Relaxed crystal structures

K2LiBO3 (C2), relaxed in r2SCAN:
{"group": "C2", "cell": {"a": 7.897, "b": 6.406, "c": 7.879, "beta": 103.44}, "sites": [["K", "2a", 0, 0.4694, 0], ["K", "2b", 0, 0.526, 0.5], ["K", "4c", 0.2871, 0.6436, 0.3169], ["Li", "4c", 1.0064, 0.0039, 0.1419], ["B", "4c", 0.2624, 0.1939, 0.1952], ["O", "4c", 0.1923, 0.0901, 0.0413], ["O", "4c", 0.1543, 0.2249, 0.3128], ["O", "4c", 0.4334, 0.2615, 0.2372]]}

K4LiAlO4 (I222), relaxed in r2SCAN:
{"group": "I222", "cell": {"a": 5.814, "b": 10.422, "c": 5.174}, "sites": [["Al", "2a", 0, 0, 0], ["Li", "2c", 0, 0, 0.5], ["K", "8k", 0.1432, 0.3467, 0.2377], ["O", "8k", 0.1726, 0.0929, 0.217]]}

K4LiBO4 (I222), relaxed in PBE:
{"group": "I222", "cell": {"a": 5.898, "b": 10.344, "c": 4.947}, "sites": [["B", "2a", 0, 0, 0], ["Li", "2c", 0, 0, 0.5], ["K", "8k", 0.1726, 0.3501, 0.2357], ["O", "8k", 0.1459, 0.085, 0.1894]]}

K3LiSiO4 (C2), relaxed in r2SCAN:
{"group": "C2", "cell": {"a": 7.839, "b": 9.69, "c": 9.831, "beta": 129.87}, "sites": [["Si", "2a", 0, 0.0599, 0], ["Si", "2b", 0, 0, 0.5], ["Li", "4c", 0.031, 0.0289, 0.2652], ["O", "4c", 0.1113, 0.1546, 0.9349], ["O", "4c", 0.8161, 0.9653, 0.8234], ["O", "4c", 0.1833, 0.0942, 0.5116], ["O", "4c", 0.8855, 0.9029, 0.3233], ["K", "2a", 0, 0.3932, 0], ["K", "2b", 0, 0.6491, 0.5], ["K", "4c", 0.9475, 0.3358, 0.658], ["K", "4c", 0.9855, 0.7294, 0.8175]]}

KLiO2 (C2), relaxed in r2SCAN:
{"group": "C2", "cell": {"a": 3.504, "b": 5.867, "c": 4.999, "beta": 92.7}, "sites": [["Li", "2a", 0, 0, 0], ["K", "2b", 0, 0.6618, 0.5], ["O", "4c", 0.9469, 0.318, 0.1441]]}

K2NaLi(O2)2 (C2), relaxed in r2SCAN:
{"group": "C2", "cell": {"a": 3.838, "b": 6.207, "c": 9.53, "beta": 93.18}, "sites": [["Li", "2a", 0, 0, 0], ["Na", "2b", 0, 0.3348, 0.5], ["K", "4c", 0.9622, 0.658, 0.2406], ["O", "4c", 0.8983, 0.2963, 0.0655], ["O", "4c", 0.9885, 0.9922, 0.4194]]}

K2LiBO3 (C2/m), relaxed in r2SCAN:
{"group": "C2/m", "cell": {"a": 9.552, "b": 5.255, "c": 9.608, "beta": 109.6}, "sites": [["K", "4i", 0.1027, 0, 0.377], ["K", "4i", 0.3487, 0, 0.2059], ["Li", "2a", 0, 0, 0], ["Li", "2b", 0, 0.5, 0], ["B", "4i", 0.3193, 0, 0.7857], ["O", "4i", 0.189, 0, 0.6677], ["O", "8j", 0.1095, 0.2757, 0.1507]]}

K3LiSiO4 (C2), relaxed in PBE:
{"group": "C2", "cell": {"a": 10.745, "b": 6.153, "c": 9.812, "beta": 111.71}, "sites": [["K", "4c", 0.1511, -0.0211, 0.1705], ["K", "4c", 0.1637, 0.251, 0.4475], ["K", "4c", 0.1748, 0, 0.8159], ["Si", "2a", 0, 0.5284, 0], ["Si", "2b", 0, 0.6915, 0.5], ["Li", "4c", 0.0268, 0.5875, 0.7612], ["O", "4c", 0.068, 0.8361, 0.4022], ["O", "4c", 0.1133, 0.5354, 0.6239], ["O", "4c", 0.0719, 0.3866, 0.1531], ["O", "4c", 0.1109, 0.6849, 0.9634]]}

K3LiSiO4 (C2), relaxed in r2SCAN:
{"group": "C2", "cell": {"a": 10.432, "b": 6.04, "c": 9.672, "beta": 110.3}, "sites": [["K", "4c", 0.1567, 0.9789, 0.1656], ["K", "4c", 0.1644, 0.2425, 0.4424], ["K", "4c", 0.1689, 0.0152, 0.8122], ["Si", "2a", 0, 0.5253, 0], ["Si", "2b", 0, 0.6823, 0.5], ["Li", "4c", 0.0244, 0.5883, 0.7592], ["O", "4c", 0.0688, 0.8279, 0.4], ["O", "4c", 0.1135, 0.5252, 0.6218], ["O", "4c", 0.0728, 0.3828, 0.1519], ["O", "4c", 0.1122, 0.6822, 0.9597]]}

K3LiGeO4 (C2), relaxed in PBE:
{"group": "C2", "cell": {"a": 11.274, "b": 6.058, "c": 10.321, "beta": 116.89}, "sites": [["K", "4c", 0.1465, 0, 0.1611], ["K", "4c", 0.1557, 0.7975, 0.4818], ["K", "4c", 0.1848, 0.9553, 0.8244], ["Li", "2a", 0, 0.467, 0], ["Li", "2b", 0, 0.3527, 0.5], ["Ge", "4c", 0.0103, 0.4148, 0.7571], ["O", "4c", 0.0755, 0.2039, 0.3754], ["O", "4c", 0.0965, 0.5636, 0.6751], ["O", "4c", 0.0989, 0.5905, 0.2061], ["O", "4c", 0.1118, 0.2932, 0.9314]]}

K2LiVO4 (C2), relaxed in PBE:
{"group": "C2", "cell": {"a": 7.132, "b": 10.452, "c": 5.117, "beta": 110.75}, "sites": [["V", "2a", 0, 0, 0], ["Li", "2b", 0, 0.0153, 0.5], ["K", "2a", 0, 0.3213, 0], ["K", "2b", 0, 0.7039, 0.5], ["O", "4c", 0.1357, -0.0903, 0.8467], ["O", "4c", 0.1443, 1.096, 0.2722]]}

K3LiGeO4 (C2), relaxed in r2SCAN:
{"group": "C2", "cell": {"a": 10.95, "b": 5.989, "c": 10.125, "beta": 115.83}, "sites": [["K", "4c", 0.1463, 0, 0.1549], ["K", "4c", 0.158, 0.7952, 0.4798], ["K", "4c", 0.1807, 0.9509, 0.8191], ["Li", "2a", 0, 0.4728, 0], ["Li", "2b", 0, 0.3471, 0.5], ["Ge", "4c", 0.0127, 0.4137, 0.7574], ["O", "4c", 0.0723, 0.1978, 0.3698], ["O", "4c", 0.0984, 0.5588, 0.6707], ["O", "4c", 0.0978, 0.5918, 0.2061], ["O", "4c", 0.1165, 0.2996, 0.9322]]}
